Relaxed structures: K0.5Ag0.5SbO3/KTaO3 on KTaO3(001)

Each layer is strained to the substrate's lattice, and an alloy is one ordered cell. In a superlattice, the layers' middles were held while the interfaces relaxed.

Bulk K0.5Ag0.5SbO3, strained in its (001) plane, started from a⁻a⁻c⁻ tilts (K0.5Ag0.5SbO3), relaxed in r2SCAN:
{"group": "P2/c", "cell": {"a": 5.643, "b": 5.643, "c": 7.809, "beta": 90.05}, "sites": [["Ag", "2f", 0.5, 0.0048, 0.75], ["K", "2e", 0, 0.4979, 0.25], ["O", "2e", 0, 0.0459, 0.25], ["O", "2f", 0.5, 0.4287, 0.25], ["O", "4g", 0.2424, 0.258, 0.5278], ["O", "4g", 0.2607, 0.2401, 0.9678], ["Sb", "2a", 0, 0, 0], ["Sb", "2b", 0.5, 0.5, 0]]}

A superlattice of the two layers (6 Ag, 18 K, 72 O, 11 Sb and 13 Ta atoms), relaxed in r2SCAN:
120
Lattice="5.643 0 0 0 5.643 0 0 0 47.466" pbc="T T T"
O 4.242 4.227 0.066
K 2.839 5.635 1.92
O 0.112 0.243 1.953
O 2.682 2.717 1.964
Ag 0.014 2.804 1.962
O 4.389 4.085 3.608
O 4.099 1.267 3.927
Sb 2.829 2.821 3.918
O 1.552 4.366 3.891
Sb 0 5.638 3.913
O 1.271 1.55 4.19
K 2.798 0.02 5.868
Ag 5.63 2.837 5.873
O 3.122 2.996 5.872
O 5.48 5.335 5.872
O 1.278 1.544 7.501
Sb 0 0 7.83
O 4.103 1.282 7.831
Sb 2.821 2.821 7.83
O 1.54 4.361 7.828
O 4.365 4.099 8.158
O 0.176 0.31 9.787
O 2.509 2.647 9.787
Ag 0.018 2.804 9.787
K 2.841 5.623 9.787
O 4.365 4.099 11.416
Sb 0 0 11.744
O 4.103 1.282 11.743
Sb 2.821 2.821 11.744
O 1.54 4.361 11.746
O 1.278 1.544 12.073
K 2.802 0.02 13.702
Ag 5.625 2.839 13.702
O 3.134 2.996 13.702
O 5.467 5.333 13.702
O 1.274 1.547 15.338
Sb 0 0 15.662
O 4.098 1.277 15.662
Sb 2.822 2.822 15.662
O 1.545 4.366 15.66
O 4.371 4.094 15.994
O 0.163 0.299 17.622
O 2.522 2.66 17.622
Ag 0.015 2.807 17.626
K 2.844 5.621 17.631
O 4.374 4.091 19.33
Sb 5.642 0.008 19.582
O 4.087 1.278 19.594
Sb 2.813 2.823 19.583
O 1.543 4.378 19.594
O 1.254 1.567 19.873
O 2.966 2.915 21.544
O 5.55 5.499 21.544
K 2.806 0.015 21.585
Ag 5.627 2.834 21.55
O 1.405 1.418 23.468
O 4.233 1.41 23.539
Ta 2.822 2.83 23.525
O 1.413 4.234 23.539
Ta 5.629 5.637 23.524
O 4.221 4.245 23.619
O 0.025 0.021 25.517
K 2.818 0.002 25.524
K 0.002 2.818 25.513
O 2.801 2.797 25.516
Ta 0.002 0 27.512
O 1.411 1.41 27.529
O 4.233 1.41 27.513
Ta 2.821 2.819 27.513
O 1.412 4.231 27.514
O 4.233 4.231 27.499
K 0 2.821 29.509
O 2.826 2.824 29.509
K 2.822 5.642 29.51
O 5.64 5.639 29.509
Ta 0 0 31.506
O 1.411 1.411 31.506
O 4.232 1.411 31.507
Ta 2.821 2.821 31.506
O 1.411 4.232 31.506
O 4.232 4.232 31.507
O 0.001 0 33.501
K 2.822 0 33.501
K 0 2.821 33.501
O 2.821 2.821 33.501
Ta 0 0 35.496
O 1.411 1.411 35.497
O 4.232 1.411 35.496
Ta 2.821 2.821 35.496
O 1.411 4.232 35.497
O 4.232 4.232 35.496
K 2.821 0 37.491
O 5.642 0 37.491
K 0 2.822 37.491
O 2.822 2.822 37.491
Ta 0 0.001 39.485
O 1.41 1.411 39.482
O 4.232 1.411 39.485
Ta 2.821 2.822 39.487
O 1.41 4.233 39.486
O 4.232 4.233 39.489
O 0.003 0.008 41.486
K 2.82 0.002 41.48
O 2.815 2.816 41.477
K 5.642 2.822 41.48
O 4.23 4.233 43.448
Ta 5.641 0 43.474
O 1.409 1.413 43.488
O 4.23 1.413 43.472
Ta 2.822 2.825 43.473
O 1.409 4.233 43.465
K 5.639 2.826 45.465
O 2.842 2.86 45.466
K 2.824 5.639 45.453
O 5.613 5.609 45.463
O 1.422 1.404 47.339
Sb 0.005 0.004 47.448
O 4.228 1.413 47.425
Ta 2.811 2.807 47.454
O 1.409 4.235 47.456
